Relaxed structures: amorphous SiO2/HfO2 with an oxide layer of 75% Be and 25% Dy

Each slab has the added oxide between SiO2 below and HfO2 above. Learned potentials melted, quenched and relaxed it. DFT then relaxed only its middle, for up to 12 steps.

A slab (Be6Dy2Hf24O105Si24), relaxed in r2SCAN:
161
Lattice="10.5 0 0 0 10.5 0 0 0 28" pbc="T T F"
O 4.413 2.258 5.308
O 3.94 5.146 5.358
O 2.058 3.404 5.497
O 4.41 7.723 5.612
O 5.436 10.142 5.699
O 2.868 0.084 5.769
Si 3.628 3.621 5.842
O 1.858 6.798 5.767
O 9.622 7.086 5.816
O 0.536 1.276 6.005
O 7.02 7.79 5.974
Si 4.308 0.776 6.057
Si 3.434 6.524 6.094
O 0.703 9.109 6.186
O 10.113 3.799 6.338
Si 5.616 8.594 6.263
Si 0.883 2.815 6.426
O 7.891 5.193 6.447
Si 0.564 7.515 6.444
Si 1.424 10.497 6.505
Si 8.194 6.815 6.567
Si 8.693 3.921 7.111
O 8.135 2.381 7.159
O 3.928 3.719 7.431
O 4.317 1.161 7.648
O 3.536 6.479 7.704
O 1.507 2.741 7.942
O 5.439 8.671 7.88
O 0.491 7.145 8.04
O 1.609 0.13 8.127
O 8.406 7.182 8.148
O 6.822 0.281 8.176
Si 7.302 1.797 8.443
Si 4.563 2.6 8.385
O 6.127 2.892 8.483
O 8.848 4.271 8.671
Si 1.221 1.483 8.929
Si 6.03 9.64 9.03
Si 9.74 7.282 9.087
O 10.127 1.496 9.173
Si 3.956 6.345 9.253
O 5.431 5.637 9.41
O 4.048 2.663 9.895
O 9.841 8.645 9.925
O 7.813 1.8 9.977
O 4.803 10.156 9.962
O 4.129 7.731 10.071
O 7.143 9.072 10.096
Si 8.856 4.641 10.205
O 2.884 5.535 10.162
O 9.637 6.054 10.229
O 1.806 1.567 10.411
Si 9.312 1.815 10.516
O 7.384 4.522 10.862
Si 6.066 5.481 10.911
Si 4.234 9.023 11.019
Be 9.289 9.479 11.015
Si 3.055 2.322 11.101
O 9.608 3.379 11.065
O 6.806 6.826 11.381
O 9.53 0.542 11.529
Si 6.917 8.381 11.561
Si 3.172 5.163 11.747
O 2.899 9.314 11.8
O 2.6 3.641 11.881
O 4.831 5.104 11.886
O 5.496 8.906 12.118
O 3.612 1.315 12.223
O 8.395 8.738 12.287
O 2.443 6.053 12.835
Be 3.049 10.417 12.758
Be 9.793 0.806 13.08
O 7.496 2.473 13.361
Dy 9.091 3.886 13.443
O 0.088 7.617 13.634
O 7.82 5.703 13.742
Be 3.694 1.617 13.763
O 10.286 2.033 13.763
Si 9.332 8.56 13.755
O 9.746 10.09 14.025
O 3.144 0.235 14.245
O 4.408 2.683 14.437
Hf 1.476 6.425 14.612
O 0.15 4.88 14.782
Hf 6.544 1.94 14.924
O 6.69 10.413 14.945
O 8.34 8.046 14.953
Si 7.642 6.497 15.088
O 3.165 5.488 15.491
O 2.805 8.158 15.544
O 6.255 7.107 15.718
Dy 10.178 1.102 15.764
O 6.115 3.786 15.811
O 8.215 2.139 16.104
Hf 4.099 3.844 16.124
Hf 3.352 10.069 16.117
O 8.35 5.633 16.29
Hf 6.909 9.157 16.416
O 4.803 1.059 16.468
O 0.774 6.543 16.566
O 1.669 0.492 16.679
Hf 4.179 6.999 16.68
O 0.693 3.026 16.914
Hf 10.193 4.78 16.935
O 4.942 8.946 16.937
O 8.655 10.357 17.003
O 4.905 5.24 17.372
Hf 6.922 4.61 17.525
O 3.357 2.933 17.8
O 8.018 8.196 17.939
Be 9.194 9.198 17.89
O 8.769 3.747 18.009
Hf 8.269 1.741 18.251
Hf 1.614 1.781 18.285
O 3.06 7.132 18.262
O 0.094 8.941 18.336
Hf 4.945 1.528 18.404
O 6.412 2.921 18.419
Hf 1.098 7.325 18.406
O 10.193 1.194 18.708
O 6.675 0.445 18.775
O 3.2 0.518 18.845
O 10.392 5.739 18.805
O 6.939 5.999 18.919
Be 7.902 7.161 19.017
O 1.45 1.824 20.496
O 4.952 1.822 20.494
O 8.452 1.822 20.494
O 1.45 7.075 20.503
O 4.95 7.073 20.498
O 8.455 7.072 20.501
O 1.453 4.549 20.696
O 4.952 4.548 20.694
O 8.454 4.547 20.694
O 1.453 9.797 20.693
O 4.953 9.796 20.691
O 8.457 9.795 20.693
Hf 3.203 0.411 20.978
Hf 6.705 0.41 20.978
Hf 10.204 0.411 20.98
Hf 3.202 5.663 20.986
Hf 6.704 5.66 20.984
Hf 10.203 5.663 20.987
Hf 1.452 3.075 22.082
Hf 4.952 3.073 22.079
Hf 8.453 3.073 22.08
Hf 1.453 8.328 22.086
Hf 4.954 8.326 22.082
Hf 8.455 8.325 22.084
O 3.205 1.78 22.449
O 6.703 1.781 22.447
O 10.2 1.779 22.452
O 3.202 4.221 22.509
O 6.703 4.221 22.507
O 10.203 4.22 22.509
O 3.208 7.032 22.458
O 6.7 7.032 22.453
O 10.201 7.03 22.462
O 3.202 9.473 22.506
O 6.705 9.473 22.505
O 10.205 9.472 22.509

A slab (Be6Dy2Hf24O105Si24), relaxed in r2SCAN:
161
Lattice="10.5 0 0 0 10.5 0 0 0 28" pbc="T T F"
O 0.461 9.756 5.147
O 0.655 1.933 5.253
O 9.621 7.134 5.343
O 3.019 0.403 5.58
O 9.746 4.379 5.647
Si 1.363 0.512 5.757
Si 9.87 8.713 5.841
O 8.379 9.39 5.831
Si 10.28 2.947 6.238
Si 9.252 5.818 6.29
O 5.738 10.232 6.26
Si 4.124 10.233 6.638
O 7.651 5.815 6.696
O 3.642 8.702 6.698
O 8.962 2.128 6.776
O 4.944 6.432 6.774
Si 7.14 9.61 6.888
O 2.16 6.698 7.237
O 0.056 8.493 7.294
O 1.25 0.537 7.373
Si 3.674 7.267 7.409
Si 6.43 6.566 7.488
O 0.745 3.134 7.553
O 10.139 5.967 7.647
O 6.796 8.162 7.551
Si 0.728 7.141 7.889
O 7.773 0.113 8.001
O 4.055 0.388 8.131
Si 8.644 1.46 8.227
Si 0.999 1.764 8.41
O 10.059 1.351 8.984
O 6.143 5.999 9.01
O 3.961 7.389 9.004
O 7.772 2.493 9.16
Si 3.204 0.387 9.514
O 2.193 1.676 9.475
O 1.17 7.213 9.478
O 2.428 9.463 9.652
O 8.48 7.009 9.884
Si 2.675 7.893 9.922
Si 7.164 6.208 10.281
Si 7.944 3.066 10.676
O 7.94 4.733 10.668
O 4.102 0.531 10.834
Dy 10.051 5.888 10.926
O 9.588 10.479 11.073
O 9.394 2.647 11.269
O 2.986 7.501 11.421
Be 8.967 9.17 11.403
O 6.696 2.647 11.584
O 6.369 6.775 11.614
O 7.5 9.139 11.729
O 1.504 5.397 11.823
O 9.906 7.938 11.887
Si 9.708 1.189 12.097
Si 4.341 0.008 12.348
Si 6.416 8.241 12.394
O 4.969 9.023 12.371
Si 2.392 6.48 12.55
O 0.718 1.013 12.728
Si 5.802 2.65 12.93
O 4.768 3.848 12.928
O 5.25 1.119 13.061
O 8.629 1.138 13.248
O 9.74 5.918 13.292
O 2.993 10.363 13.271
Si 10.246 7.519 13.396
O 1.411 7.512 13.459
O 3.525 6.189 13.678
O 10.246 3.328 13.759
Si 1.781 0.837 13.91
Be 4.414 4.915 13.944
O 6.649 8.094 14.042
Be 7.656 1.293 14.294
O 6.715 2.658 14.343
O 2.199 2.294 14.445
Be 1.157 3.362 14.364
Si 9.886 4.718 14.426
O 9.606 8.21 14.642
Dy 2.914 8.379 15.024
O 7.538 0.014 15.212
O 0.918 4.837 15.159
Si 6.579 9.183 15.239
O 1.446 10.35 15.197
Be 6.274 3.698 15.433
O 5.037 4.675 15.361
O 8.673 4.815 15.459
O 5.001 9.588 15.484
Be 10.242 7.976 16.011
O 1.254 7.535 16.116
O 7.055 8.727 16.75
O 6.721 3.697 16.912
O 3.389 6.701 16.934
Hf 1.298 5.682 17.003
O 10.019 9.283 16.995
O 3.061 1.333 17.144
O 9.94 1.299 17.106
O 9.752 6.735 17.085
O 2.955 9.329 17.083
Hf 4.636 0.04 17.334
Hf 1.23 0.081 17.264
O 6.456 0.982 17.296
Hf 4.762 5.217 17.327
O 6.55 6.246 17.308
Hf 8.298 10.46 17.314
Hf 8.337 5.176 17.421
O 2.733 4.277 17.558
O 10.397 4.291 17.757
Hf 6.546 2.548 18.61
Hf 6.6 7.78 18.618
Hf 3.053 7.922 18.599
O 4.919 9.04 18.635
Hf 3.134 2.645 18.653
Hf 9.908 2.602 18.663
Hf 10.021 7.997 18.691
O 4.889 3.764 18.755
O 8.201 3.761 18.903
O 8.259 9.105 18.872
O 1.248 9.215 18.851
O 1.268 1.604 19.008
O 1.333 6.604 18.975
O 4.719 1.286 19.118
O 8.284 1.251 19.07
O 8.325 6.547 19.146
O 4.735 6.557 19.118
O 3.027 2.472 20.762
O 6.528 2.473 20.763
O 10.03 2.471 20.765
O 3.03 7.722 20.76
O 6.532 7.724 20.76
O 10.032 7.723 20.759
O 3.03 5.196 20.958
O 6.527 5.195 20.957
O 10.026 5.195 20.959
O 3.029 10.445 20.956
O 6.531 10.447 20.957
O 10.029 10.444 20.959
Hf 1.279 1.059 21.247
Hf 4.78 1.06 21.245
Hf 8.281 1.06 21.248
Hf 1.278 6.309 21.243
Hf 4.779 6.311 21.244
Hf 8.277 6.309 21.245
Hf 3.028 3.723 22.347
Hf 6.526 3.723 22.347
Hf 10.028 3.723 22.349
Hf 3.029 8.973 22.345
Hf 6.53 8.974 22.345
Hf 10.029 8.971 22.346
O 1.279 2.427 22.72
O 4.778 2.427 22.717
O 8.28 2.428 22.72
O 1.278 7.677 22.714
O 4.781 7.679 22.715
O 8.279 7.678 22.716
O 1.278 4.869 22.77
O 4.778 4.869 22.772
O 8.275 4.869 22.773
O 1.28 10.118 22.773
O 4.778 10.119 22.769
O 8.278 10.12 22.774

A slab (Be6Dy2Hf24O105Si24), relaxed in r2SCAN:
161
Lattice="10.5 0 0 0 10.5 0 0 0 28" pbc="T T F"
O 3.448 8.718 5.292
O 0.634 7.739 5.447
O 6.03 9.548 5.422
O 8.596 8.468 5.78
O 4.009 0.845 5.888
Si 2.166 7.961 6.018
Si 4.506 9.771 6.003
O 7.993 0.663 6.053
O 9.42 3.087 6.172
O 2.666 6.396 6.244
Si 7.485 9.611 6.194
O 9.349 5.873 6.263
Si 9.773 7.464 6.336
O 10.472 0.589 6.438
O 3.148 3.468 6.356
Si 9.185 1.55 6.731
Si 3.411 1.947 6.951
Si 9.834 4.478 6.977
Si 2.521 4.906 6.952
O 0.948 4.583 7.126
O 1.863 9.152 7.132
Si 1.078 0.036 7.493
O 2.069 1.305 7.609
O 4.611 9.432 7.601
O 7.209 9.273 7.757
O 10.144 7.732 7.913
O 4.399 2.02 8.248
O 8.902 1.745 8.332
O 3.348 5.159 8.309
O 9.188 4.302 8.465
Si 5.838 8.989 8.555
O 0.243 10.16 8.833
O 5.655 7.423 8.944
Si 0.154 8.567 9.228
Si 9.225 2.936 9.423
Si 3.815 1.985 9.793
O 5.969 9.921 9.846
Si 3.293 4.986 9.9
O 1.554 8.074 9.895
O 0.219 2.608 9.992
O 2.468 1.06 10.171
O 3.245 3.438 10.225
Si 5.743 6.794 10.435
O 4.564 5.726 10.538
O 9.631 8.525 10.484
O 5.08 1.673 10.645
O 2.002 5.655 10.563
O 8.272 2.994 10.799
Si 1.084 1.561 10.883
O 7.021 5.989 10.997
Si 1.917 7.143 11.194
Si 6.445 9.559 11.338
O 0.097 0.362 11.411
O 5.826 8.068 11.477
O 7.981 10.052 11.541
Si 9.535 9.663 11.644
Be 5.304 1.371 12.046
O 3.166 7.621 12.088
O 1.575 2.309 12.254
O 0.675 7.022 12.254
Si 7.797 3.169 12.361
O 5.785 10.414 12.514
O 6.282 2.557 12.735
Si 7.012 6.088 12.658
O 7.744 4.662 12.964
O 3.944 1.168 13.099
O 7.84 7.336 13.172
O 9.813 9.154 13.198
O 5.524 6.113 13.332
Si 2.458 1.778 13.476
O 8.8 2.502 13.511
Be 9.172 7.716 13.596
Be 4.828 10.366 13.737
Si 1.087 6.838 13.821
O 2.313 5.783 13.93
Hf 3.981 7.201 13.955
O 1.589 0.725 14.32
O 3.069 2.967 14.387
O 1.769 8.206 14.438
Hf 5.17 2.622 14.484
O 10.093 6.827 14.485
O 4.427 9.079 14.495
Hf 0.573 9.705 14.912
O 5.518 0.731 15.054
Si 8.748 3.077 15.076
O 7.152 2.629 15.514
O 9.288 4.484 15.517
O 5.087 4.168 15.637
Hf 7.573 0.439 15.813
Dy 2.715 4.585 15.806
O 9.18 9.706 15.798
Be 9.98 5.905 15.853
Be 4.897 9.717 15.883
O 9.462 1.939 16.027
O 3.956 6.561 15.975
O 1.034 5.768 16.236
O 6.401 9.373 16.337
O 0.996 9.746 16.888
O 9.609 6.742 17.175
O 4.033 9.989 17.203
O 4.3 2.435 17.288
O 1.388 2.981 17.381
Hf 6.134 3.772 17.37
O 6.328 5.769 17.379
O 7.875 0.482 17.711
Be 4.23 0.931 17.928
Hf 9.946 2.799 17.913
Hf 4.377 6.397 17.936
Hf 9.548 9.628 17.915
O 8.05 3.714 17.982
O 2.732 5.082 18.084
Hf 0.981 6.355 18.129
O 2.721 7.65 18.267
Hf 2.275 9.588 18.418
Hf 6.339 9.6 18.37
Dy 8.121 6.122 18.53
O 8.058 8.463 18.543
Hf 2.932 3.026 18.677
O 2.869 1 18.84
O 10.258 0.961 18.779
O 5.48 0.849 18.889
O 4.912 4.41 18.887
O 10.405 4.678 18.863
O 5.298 7.96 18.881
O 0.308 8.275 18.89
O 1.439 2.79 20.495
O 6.689 2.78 20.496
O 1.441 6.278 20.49
O 6.69 6.282 20.493
O 1.441 9.781 20.494
O 6.691 9.776 20.495
O 4.163 2.779 20.689
O 9.412 2.784 20.686
O 4.165 6.279 20.686
O 9.415 6.282 20.683
O 4.165 9.779 20.686
O 9.416 9.785 20.688
Hf 0.029 1.035 20.979
Hf 5.28 1.029 20.98
Hf 0.032 4.533 20.976
Hf 5.28 4.531 20.978
Hf 0.032 8.031 20.974
Hf 5.283 8.029 20.979
Hf 2.695 2.781 22.077
Hf 7.945 2.782 22.079
Hf 2.696 6.279 22.074
Hf 7.948 6.28 22.076
Hf 2.696 9.778 22.076
Hf 7.947 9.78 22.078
O 1.402 1.037 22.448
O 6.652 1.03 22.449
O 6.655 4.534 22.449
O 1.404 8.03 22.446
O 3.842 1.028 22.502
O 9.093 1.033 22.504
O 1.404 4.537 22.452
O 3.845 4.53 22.503
O 9.096 4.532 22.502
O 3.845 8.029 22.503
O 6.655 8.031 22.453
O 9.097 8.03 22.499

A slab (Be6Dy2Hf24O105Si24), relaxed in r2SCAN:
161
Lattice="10.5 0 0 0 10.5 0 0 0 28" pbc="T T F"
O 6.463 9.793 5.304
O 0.962 0.732 5.358
O 8.982 10.395 5.365
O 8.366 7.775 5.542
O 3.79 0.089 5.586
O 9.45 2.54 5.606
O 7.145 3.904 5.685
O 9.337 5.275 5.915
Si 7.912 9.303 5.883
Si 9.97 1.032 5.965
O 4.889 5.607 5.988
O 4.597 8.189 6.032
Si 5.062 9.721 6.142
Si 2.286 0.317 6.222
O 4.737 3.018 6.228
Si 8.681 3.822 6.253
Si 5.747 4.28 6.42
Si 9.066 6.73 6.597
Si 4.341 6.861 6.893
O 0.046 7.358 6.927
O 1.889 9.407 6.933
O 2.49 1.681 7.095
O 2.732 6.909 7.238
Si 3.699 2.698 7.418
Si 1.471 7.931 7.491
O 7.829 9.237 7.517
O 9.979 0.842 7.581
O 5.452 10.163 7.681
O 8.748 3.639 7.873
O 8.011 6.479 7.857
O 3.157 4.156 7.958
O 6.177 4.528 7.971
O 5.326 6.929 8.203
O 4.516 2.015 8.637
O 0.675 4.201 8.597
Si 6.609 5.971 8.577
Si 6.807 9.943 8.571
O 7.637 0.826 8.968
Si 9.255 0.771 9.012
O 1.155 8.204 9.12
Si 9.706 3.704 9.186
Si 2.148 3.977 9.209
O 9.973 2.09 9.775
O 2.315 2.42 9.822
O 9.608 9.876 9.755
O 6.366 9.196 9.871
Si 3.984 1.823 10.132
O 6.857 5.904 10.135
Si 0.49 9.175 10.254
O 9.176 4.546 10.423
O 2.534 4.905 10.438
O 1.397 0.003 10.528
O 3.906 0.315 10.579
Be 1.131 1.586 10.633
Be 7.987 5.388 10.95
O 4.691 2.745 11.191
Be 2.753 10.23 11.299
Si 6.276 9.152 11.46
O 0.278 8.429 11.694
O 5.104 8.088 11.794
O 7.67 8.438 11.855
Si 2.705 5.11 12.027
O 1.298 1.988 12.108
O 2.876 6.692 12.081
O 6.185 0.005 12.308
O 8.053 5.886 12.495
Si 3.705 7.99 12.536
O 2.798 9.28 12.463
Be 4.391 2.974 12.639
O 1.24 4.613 12.708
O 3.705 4.302 12.954
Si 7.793 7.415 13.061
Si 0.97 3.019 13.222
Si 0.204 8.532 13.342
O 9.929 3.19 13.708
Dy 9.899 5.533 13.671
O 9.298 7.689 13.664
O 4.448 1.955 13.847
Hf 6.322 0.901 14.048
O 7.074 2.708 14.078
O 1.139 7.389 14.102
O 3.957 7.674 14.144
O 0.106 9.93 14.076
O 6.791 7.623 14.291
O 1.601 2.795 14.727
Be 2.477 7.305 14.785
O 7.993 10.258 14.795
Be 9.536 10.43 15.058
O 5.372 5.408 15.161
O 8.74 4.875 15.3
Si 4.688 6.824 15.434
Hf 3.468 2.492 15.529
Hf 6.898 4.077 15.471
O 5.591 0.014 15.671
Hf 9.946 2.844 15.762
O 3.114 6.685 16.026
Hf 7.167 8.795 16.011
O 9.838 0.898 16.29
O 5.322 2.828 16.351
O 5.381 7.768 16.542
O 8.182 2.838 16.637
O 8.951 8.07 16.615
O 3.237 0.94 16.684
O 3.128 3.989 16.98
O 0.041 4.124 17.172
Hf 5.311 0.676 17.625
O 6.761 4.765 17.592
O 6.967 9.919 17.71
O 1.447 9.137 17.963
Hf 4.975 3.985 18.101
Dy 3.218 7.648 18.079
Hf 10.236 7.831 18.114
Hf 8.415 0.81 18.19
Hf 8.586 4.244 18.24
O 1.353 6.376 18.2
Hf 2.22 0.504 18.401
O 6.699 1.859 18.402
Hf 1.716 4.32 18.351
O 1.463 2.297 18.475
O 4.068 9.792 18.651
O 4.216 2.267 18.814
O 4.127 5.705 18.766
O 9.335 6.019 18.768
O 9.476 9.592 18.812
O 9.345 2.474 18.87
O 2.823 0.692 20.406
O 8.076 0.698 20.392
O 2.824 4.182 20.413
O 8.077 4.194 20.392
O 2.826 7.68 20.405
O 8.079 7.692 20.389
O 0.101 0.694 20.601
O 5.347 0.694 20.59
O 0.102 4.192 20.605
O 5.349 4.192 20.595
O 0.105 7.695 20.596
O 5.35 7.69 20.586
Hf 4.229 2.442 20.891
Hf 9.486 2.444 20.884
Hf 4.232 5.94 20.891
Hf 9.487 5.944 20.88
Hf 4.234 9.441 20.883
Hf 9.489 9.444 20.881
Hf 1.569 0.69 21.992
Hf 6.817 0.695 21.974
Hf 1.567 4.189 21.997
Hf 6.821 4.195 21.977
Hf 1.569 7.689 21.99
Hf 6.82 7.694 21.972
O 8.108 2.448 22.349
O 8.109 5.948 22.344
O 8.108 9.445 22.342
O 0.417 2.442 22.421
O 2.86 2.435 22.37
O 5.669 2.444 22.411
O 0.416 5.944 22.417
O 2.859 5.939 22.365
O 5.669 5.947 22.411
O 0.418 9.442 22.418
O 2.86 9.436 22.354
O 5.669 9.444 22.404

A slab (Be6Dy2Hf24O105Si24), relaxed in r2SCAN:
161
Lattice="10.5 0 0 0 10.5 0 0 0 28" pbc="T T F"
O 3.967 4.629 5.13
O 3.258 1.998 5.365
O 1.226 3.705 5.421
O 4.621 7.228 5.463
Si 2.859 3.557 5.724
O 6.643 5.344 5.793
Si 5.016 5.669 5.876
O 6.356 9.007 6.127
O 9.648 1.973 6.193
O 9.304 4.615 6.173
O 8.404 7.239 6.23
O 3.869 9.921 6.181
Si 10.417 3.417 6.403
Si 4.815 8.59 6.396
O 8.76 9.915 6.354
Si 3.644 0.997 6.612
Si 8.084 5.656 6.557
Si 7.81 8.662 6.759
Si 8.967 0.831 7.142
O 5.014 1.647 7.2
O 2.965 3.715 7.336
O 4.716 5.544 7.454
O 7.546 1.38 7.7
O 2.458 1.23 7.754
O 0.539 3.223 7.922
O 4.599 8.04 7.926
O 2.336 6.853 8.11
O 8.011 5.58 8.186
Si 6.07 1.26 8.347
Si 2.073 2.758 8.288
O 9.85 0.458 8.436
Si 3.93 6.607 8.352
O 7.625 8.585 8.392
O 5.637 10.237 8.716
O 10.43 6.488 8.91
O 0.984 8.976 9.002
Si 1.208 7.406 9.132
Si 9.024 5.813 9.43
Si 6.846 9.395 9.579
Si 0.125 10.191 9.627
O 5.978 2.178 9.689
O 2.472 2.919 9.861
O 4.104 6.307 9.948
O 9.458 4.404 10.05
O 7.54 0.222 10.22
O 1.174 0.5 10.538
O 8.133 6.527 10.54
O 1.717 7.161 10.636
O 9.619 9.393 10.621
Si 7.052 1.586 10.939
O 6.544 8.461 10.867
Dy 4.053 1.279 10.985
O 8.354 2.438 11.217
Si 3.017 6.399 11.178
O 3.342 9.811 11.325
Si 1.978 3.429 11.405
Si 9.387 3.667 11.482
Be 1.786 9.947 11.512
O 2.576 4.907 11.587
O 0.437 3.176 11.68
Si 7.488 7.366 11.758
O 5.918 1.42 12.044
Si 9.802 9.174 12.231
O 2.903 2.499 12.358
O 3.537 7.274 12.448
Be 3.82 8.823 12.368
O 8.803 7.936 12.544
O 0.921 9.129 12.527
O 8.913 4.517 12.72
O 6.548 6.669 12.844
O 9.129 10.406 13.007
O 0.961 6.416 13.6
O 3.688 9.363 13.788
O 7.924 1.734 14.232
Be 8.669 4.638 14.171
O 4.663 1.337 14.397
O 4.78 4.021 14.438
Hf 2.303 7.697 14.367
Si 8.719 0.346 14.521
O 2.217 0.938 14.633
Hf 3.061 2.933 14.588
O 1.571 4.145 14.683
Dy 5.76 6 14.707
Si 3.65 0.133 14.798
Hf 6.283 2.524 14.884
Si 0.723 5.498 14.922
O 7.384 4.342 15.021
Be 0.961 0.117 15.102
O 10.068 0.576 15.35
O 9.694 5.034 15.292
O 7.748 9.775 15.297
O 4.056 7.242 15.364
O 1.368 9.13 15.366
O 1.434 6.518 15.996
O 3.935 10.124 16.261
O 3.303 2.672 16.504
O 6.689 2.109 16.714
O 6.346 7.258 16.739
O 9.469 7.873 16.723
Hf 8.585 4.001 16.913
Hf 4.588 8.457 17.07
Hf 7.828 8.838 17.053
O 10.055 2.695 17.196
Hf 0.77 8.399 17.239
O 2.754 8.01 17.638
O 6.949 4.598 17.759
O 5.986 9.714 17.881
O 0.648 10.162 18.027
O 1.743 4.614 18.083
O 8.367 10.416 18.148
Be 0.396 3.807 18.197
O 9.712 4.952 18.248
Hf 3.162 3.117 18.348
O 4.26 4.875 18.435
Hf 6.522 1.111 18.483
Hf 9.969 1.136 18.516
Hf 2.761 6.232 18.603
Hf 6.359 6.171 18.617
O 4.775 2.1 19.03
O 0.778 7.131 18.963
O 8.107 7.199 18.989
O 4.691 7.383 18.975
O 8.136 2.246 19.066
O 1.14 2.447 19.056
Be 9.809 6.288 19.069
O 2.879 0.931 20.686
O 6.376 0.933 20.685
O 9.874 0.931 20.682
O 2.878 6.181 20.685
O 6.372 6.182 20.687
O 9.877 6.18 20.682
O 2.88 3.458 20.878
O 6.373 3.459 20.879
O 9.878 3.456 20.877
O 2.879 8.708 20.878
O 6.375 8.71 20.876
O 9.877 8.708 20.877
Hf 1.129 2.342 21.165
Hf 4.626 2.341 21.169
Hf 8.126 2.343 21.166
Hf 1.127 7.594 21.164
Hf 4.627 7.591 21.168
Hf 8.126 7.594 21.166
Hf 2.879 4.928 22.268
Hf 6.376 4.927 22.27
Hf 9.878 4.928 22.265
Hf 2.879 10.177 22.269
Hf 6.377 10.179 22.269
Hf 9.878 10.181 22.266
O 1.123 0.974 22.639
O 4.631 0.972 22.645
O 8.129 0.972 22.641
O 1.124 6.222 22.635
O 4.627 6.221 22.643
O 8.129 6.219 22.636
O 1.13 3.78 22.692
O 4.625 3.778 22.7
O 8.126 3.778 22.692
O 1.129 9.032 22.69
O 4.628 9.029 22.696
O 8.126 9.03 22.692

A slab (Be6Dy2Hf24O105Si24), relaxed in r2SCAN:
161
Lattice="10.5 0 0 0 10.5 0 0 0 28" pbc="T T F"
O 2.502 4.258 5.037
O 5.231 5.897 5.259
O 10.445 3.09 5.455
Si 3.899 4.96 5.686
O 7.493 2.953 5.881
O 7.966 6.501 5.916
Si 1.437 3.488 6.05
O 4.702 3.563 6.014
Si 9.06 3.06 6.396
Si 6.396 6.218 6.403
O 0.376 6.528 6.429
O 2.119 2.193 6.714
O 3.147 6.063 6.659
Si 6.14 3.351 6.763
Si 9.309 6.097 6.799
O 9.16 4.525 7.04
O 6.425 4.864 7.34
Si 1.668 5.991 7.349
O 5.918 7.503 7.259
O 9.197 1.808 7.429
O 1.319 4.409 7.41
O 5.834 2.175 7.833
O 5.696 10.062 7.997
O 3.481 0.656 8.079
O 9.209 6.753 8.247
Si 2.323 1.757 8.267
Si 6.169 8.598 8.418
Si 5.029 0.92 8.497
O 7.749 8.847 8.61
O 0.892 1.212 8.788
O 1.892 6.64 8.829
Si 9.854 1.72 8.912
Si 8.348 7.486 9.348
O 2.784 2.776 9.43
O 7.164 6.394 9.577
O 9.819 3.161 9.664
O 5.264 8.122 9.681
O 8.979 0.66 9.757
O 5.24 1.149 10.078
Si 1.492 6.566 10.421
Si 5.869 6.822 10.427
O 0.256 5.511 10.532
O 4.928 5.557 10.501
Si 10.402 3.987 10.932
O 8.79 7.831 10.884
O 1.157 8.08 10.922
Si 2.635 2.625 11.039
Si 8.707 0.286 11.293
O 2.62 5.955 11.439
O 1.197 3.175 11.486
O 3.853 3.52 11.58
O 7.398 9.84 11.606
Si 3.975 5.126 11.72
O 2.993 1.235 11.773
O 6.342 7.348 11.875
O 10.051 10.113 11.862
O 8.084 1.644 11.992
Dy 5.623 1.406 12.074
O 9.326 3.999 12.127
Si 7.681 8.254 12.07
Si 0.667 8.942 12.218
O 6.896 3.646 12.925
Si 8.398 2.976 12.957
O 1.798 9.849 12.985
O 4.755 5.206 13.118
Si 2.967 0.437 13.239
O 4.501 10.277 13.155
O 0.21 8.025 13.429
O 8.022 8.143 13.59
Si 5.605 4.048 13.911
O 4.987 2.575 14.08
O 8.939 2.453 14.323
O 2.842 1.276 14.564
Be 5.016 9.809 14.557
O 3.126 6.643 14.953
O 5.273 8.4 15.149
Dy 7.19 7.03 15.222
Hf 0.391 9.058 15.17
Be 4.229 1.749 15.338
O 6.038 4.804 15.253
Be 9.616 1.657 15.441
O 9.634 0.083 15.508
Be 3.645 7.946 15.548
O 1.922 4.253 15.575
O 2.393 9.116 15.617
O 5.109 0.337 15.676
O 9.841 5.034 15.781
O 9.537 7.675 15.856
Si 2.579 5.62 16.036
Be 10.391 6.423 16.015
Be 0.564 3.945 16.184
O 10.255 2.554 16.56
O 4.342 2.636 16.806
O 1.299 6.526 16.814
O 7.272 8.269 17.034
O 3.822 5.383 17.128
O 7.347 5.685 17.095
Hf 5.544 9.473 17.15
O 7.364 3.059 17.209
O 3.938 8.057 17.212
Hf 5.616 4.248 17.287
O 0.422 9.198 17.314
Hf 8.923 4.389 17.452
Hf 8.962 9.585 17.549
Hf 2.358 9.473 17.653
O 7.069 0.153 17.8
O 1.898 0.931 17.94
O 0.484 4.318 17.97
O 4.181 10.45 18.308
O 9.396 0.77 18.542
Hf 3.746 1.876 18.604
Hf 0.463 2.245 18.56
Hf 7.532 1.801 18.768
O 9.16 5.874 18.843
Hf 3.982 6.728 18.822
Hf 7.368 6.974 18.751
O 5.68 5.591 18.898
Hf 0.753 6.254 18.885
O 5.619 2.823 19.109
O 9.07 3.137 19.213
O 2.161 8.162 19.179
O 5.682 8.22 19.169
O 8.893 8.442 19.164
O 2.23 2.972 19.292
O 2.432 5.592 19.377
O 0.415 1.845 20.858
O 3.913 1.845 20.858
O 7.415 1.847 20.857
O 0.416 7.095 20.86
O 3.914 7.095 20.861
O 7.418 7.096 20.86
O 0.421 4.372 21.054
O 3.92 4.371 21.054
O 7.42 4.373 21.052
O 0.419 9.621 21.054
O 3.919 9.621 21.054
O 7.419 9.622 21.051
Hf 2.169 3.256 21.344
Hf 5.67 3.258 21.341
Hf 9.17 3.259 21.342
Hf 2.168 8.507 21.345
Hf 5.669 8.509 21.343
Hf 9.169 8.508 21.344
Hf 0.419 0.594 22.442
Hf 3.92 0.594 22.442
Hf 7.42 0.594 22.44
Hf 0.421 5.843 22.444
Hf 3.921 5.841 22.444
Hf 7.421 5.843 22.443
O 2.166 1.887 22.817
O 5.667 1.888 22.813
O 9.166 1.888 22.813
O 2.166 7.136 22.819
O 5.667 7.137 22.816
O 9.169 7.138 22.817
O 2.172 4.695 22.869
O 5.672 4.696 22.868
O 9.171 4.696 22.867
O 2.17 9.945 22.868
O 5.671 9.946 22.867
O 9.169 9.946 22.867
